Relaxed structures: Ti3SiC2 on GaP(110)

The contact is strained to fit the semiconductor's face, in one or more orientations, and the learned potential PET-MAD chose the terminations. DFT then relaxed each cell, with the semiconductor's middle held.

A periodic cell with two interfaces (C40Ga60P62Si10Ti60), relaxed in r2SCAN:
232
Lattice="0 5.45 0 -15.4149 0 0 5.994 2.5414 44.9136" pbc="T T T"
Ga -13.488 2.725 0
Ga -9.634 2.725 0
Ga -5.781 2.725 0
Ga -1.927 2.725 0
P -11.561 4.088 0
P -7.707 4.088 0
P -3.854 4.088 0
P 0 4.088 0
P -13.488 1.363 1.927
P -9.634 1.363 1.927
P -5.781 1.363 1.927
P -1.927 1.363 1.927
Ga -11.561 5.45 1.927
Ga -7.708 5.45 1.927
Ga -3.854 5.45 1.927
Ga 0 5.45 1.927
Ga -13.488 2.725 3.854
Ga -9.634 2.725 3.854
Ga -5.781 2.725 3.854
Ga -1.927 2.725 3.854
P -11.561 4.088 3.854
P -7.708 4.088 3.854
P -3.854 4.088 3.854
P 0 4.088 3.854
P -13.474 1.367 5.796
P -9.631 1.368 5.799
P -5.777 1.364 5.784
P -1.915 1.363 5.779
Ga -11.553 5.444 5.786
Ga -7.707 5.452 5.773
Ga -3.846 5.461 5.759
Ga 0.015 5.454 5.769
Ga -13.47 2.72 7.74
Ga -9.625 2.72 7.746
Ga -5.763 2.737 7.705
Ga -1.914 2.73 7.702
P -11.547 4.091 7.723
P -7.696 4.085 7.692
P -3.838 4.087 7.663
P 0.016 4.078 7.677
P -5.738 1.374 9.634
P -1.917 1.355 9.624
Ga -7.65 5.479 9.58
Ga -3.831 5.455 9.561
Ga -0.007 5.453 9.572
P -13.493 1.345 9.678
P -9.608 1.337 9.688
Ga -11.565 5.45 9.657
P -3.814 4.051 11.436
P -11.568 4.033 11.526
P -7.608 4.125 11.475
P -0.035 4.069 11.454
Ga -13.555 2.676 11.645
Ga -5.715 2.681 11.613
Ga -1.926 2.653 11.601
Ga -9.537 2.766 11.571
Ga -3.801 5.069 13.485
Ga -0.14 5.07 13.516
Ga -7.614 5.095 13.581
P -2.038 1.52 13.711
Ga -11.662 4.925 13.664
P -5.484 1.618 13.753
P 1.342 1.779 13.826
P -8.803 1.958 13.797
P -11.121 1.852 13.875
Ti -3.66 0.909 15.634
Ti -5.204 3.541 15.65
Ti -2.086 3.554 15.621
Ti -0.499 0.906 15.655
Ti 1.029 3.545 15.696
Ti -12.826 6.28 15.738
Ti -6.779 6.307 15.721
Ti -11.331 3.51 15.822
Ti -8.29 3.547 15.766
Ti -9.828 6.243 15.781
C -3.642 2.696 16.695
C -0.542 2.691 16.719
C -5.198 5.383 16.712
C -2.088 5.385 16.672
C -12.876 2.637 16.82
C -6.73 2.662 16.767
C -8.269 5.364 16.827
C 1.011 5.382 16.758
C -9.797 2.618 16.863
C -11.334 5.359 16.865
Ti -5.174 1.751 18.027
Ti -2.094 1.759 17.999
Ti -3.633 4.494 17.984
Ti -0.556 4.491 18.004
Ti -11.341 1.727 18.134
Ti -8.256 1.736 18.104
Ti 0.986 1.746 18.057
Ti -12.893 4.472 18.094
Ti -9.792 4.457 18.13
Ti -6.707 4.476 18.057
C -5.156 3.574 19.296
C -2.101 3.579 19.272
C 0.969 3.57 19.326
C -6.692 6.291 19.331
C -3.628 6.303 19.27
C -0.568 6.301 19.291
C -11.346 3.557 19.383
C -8.238 3.563 19.363
C -9.789 6.277 19.386
C 2.514 6.286 19.363
Ti -6.68 2.656 20.418
Ti -3.622 2.664 20.374
Ti -0.581 2.665 20.386
Ti 2.505 2.653 20.441
Ti -8.224 5.377 20.449
Ti -5.144 5.384 20.393
Ti -2.105 5.389 20.368
Ti 0.953 5.382 20.415
Ti -9.784 2.648 20.463
Ti -11.349 5.378 20.462
Si -5.118 1.725 22.443
Si -2.117 1.719 22.437
Si 0.896 1.74 22.427
Si -11.352 1.774 22.431
Si -8.171 1.753 22.44
Si -3.613 4.448 22.439
Si -9.768 4.466 22.432
Si -6.628 4.464 22.441
Si -0.635 4.47 22.429
Si 2.485 4.47 22.426
Ti -9.774 2.657 24.411
Ti 2.505 2.657 24.408
Ti -11.342 5.384 24.394
Ti -8.219 5.376 24.434
Ti 0.953 5.376 24.434
Ti -6.673 2.65 24.47
Ti -3.627 2.652 24.51
Ti -0.587 2.651 24.468
Ti -5.144 5.378 24.498
Ti -2.112 5.379 24.501
C -11.342 3.567 25.467
C -8.229 3.565 25.519
C 0.966 3.566 25.52
C -9.779 6.288 25.476
C 2.513 6.289 25.477
C -5.155 3.563 25.601
C -2.103 3.563 25.604
C -6.69 6.288 25.565
C -3.629 6.291 25.608
C -0.571 6.289 25.569
Ti -11.34 1.754 26.716
Ti -9.796 4.48 26.743
Ti 2.533 4.48 26.743
Ti -8.244 1.738 26.782
Ti 0.982 1.739 26.784
Ti -6.703 4.468 26.827
Ti -0.558 4.467 26.828
Ti -5.165 1.744 26.894
Ti -2.096 1.744 26.896
Ti -3.63 4.464 26.893
C -9.808 2.656 27.995
C 2.545 2.657 27.997
C -11.339 5.405 27.95
C -6.739 2.64 28.141
C -0.523 2.64 28.144
C -8.268 5.369 28.084
C 1.005 5.37 28.087
C -3.631 2.639 28.22
C -5.181 5.384 28.184
C -2.081 5.384 28.186
Ti -11.339 3.566 29.03
Ti -8.284 3.555 29.09
Ti 1.022 3.556 29.092
Ti -9.855 6.324 29.077
Ti 2.593 6.324 29.078
Ti -6.778 6.232 29.225
Ti -0.485 6.232 29.227
Ti -5.206 3.603 29.264
Ti -2.058 3.603 29.266
Ti -3.632 6.25 29.277
P 4.074 1.904 30.894
P 4.077 5.141 30.931
Ga -8.633 2.02 31.249
Ga 1.363 2.018 31.25
P -3.634 4.224 31.158
P -7.146 4.266 31.156
P -0.12 4.264 31.158
Ga -5.457 2.156 31.366
Ga -1.807 2.153 31.367
Ga -3.635 5.209 33.332
Ga 4.073 5.45 33.279
Ga -7.365 5.208 33.361
Ga 0.097 5.207 33.363
P -9.244 6.633 33.374
P 1.976 6.632 33.374
P -5.5 6.627 33.46
P -1.769 6.626 33.461
P 4.072 3.915 35.137
Ga -9.373 2.572 35.257
Ga 2.102 2.572 35.257
P -7.437 3.886 35.3
P -3.636 3.897 35.302
P 0.166 3.886 35.301
Ga -5.53 2.529 35.365
Ga -1.741 2.529 35.365
Ga 4.071 5.249 37.127
Ga -7.495 5.279 37.204
Ga -3.637 5.259 37.227
Ga 0.221 5.279 37.204
P -9.428 6.637 37.177
P 2.155 6.637 37.177
P -5.558 6.613 37.259
P -1.715 6.613 37.259
Ga -9.431 2.535 39.122
Ga 2.155 2.535 39.122
P -7.504 3.905 39.129
P -3.638 3.896 39.146
P 0.228 3.905 39.129
P 4.069 3.917 39.1
Ga -5.572 2.551 39.152
Ga -1.705 2.551 39.152
Ga -7.494 5.266 41.06
Ga -3.64 5.266 41.06
Ga 0.213 5.266 41.06
Ga 4.067 5.266 41.06
P -9.421 6.629 41.06
P -5.567 6.629 41.06
P -1.714 6.629 41.06
P 2.14 6.629 41.06
Ga -9.421 2.541 42.987
Ga -5.567 2.541 42.987
Ga -1.714 2.541 42.987
Ga 2.14 2.541 42.987
P -7.494 3.904 42.987
P -3.64 3.904 42.987
P 0.213 3.904 42.987
P 4.067 3.904 42.987
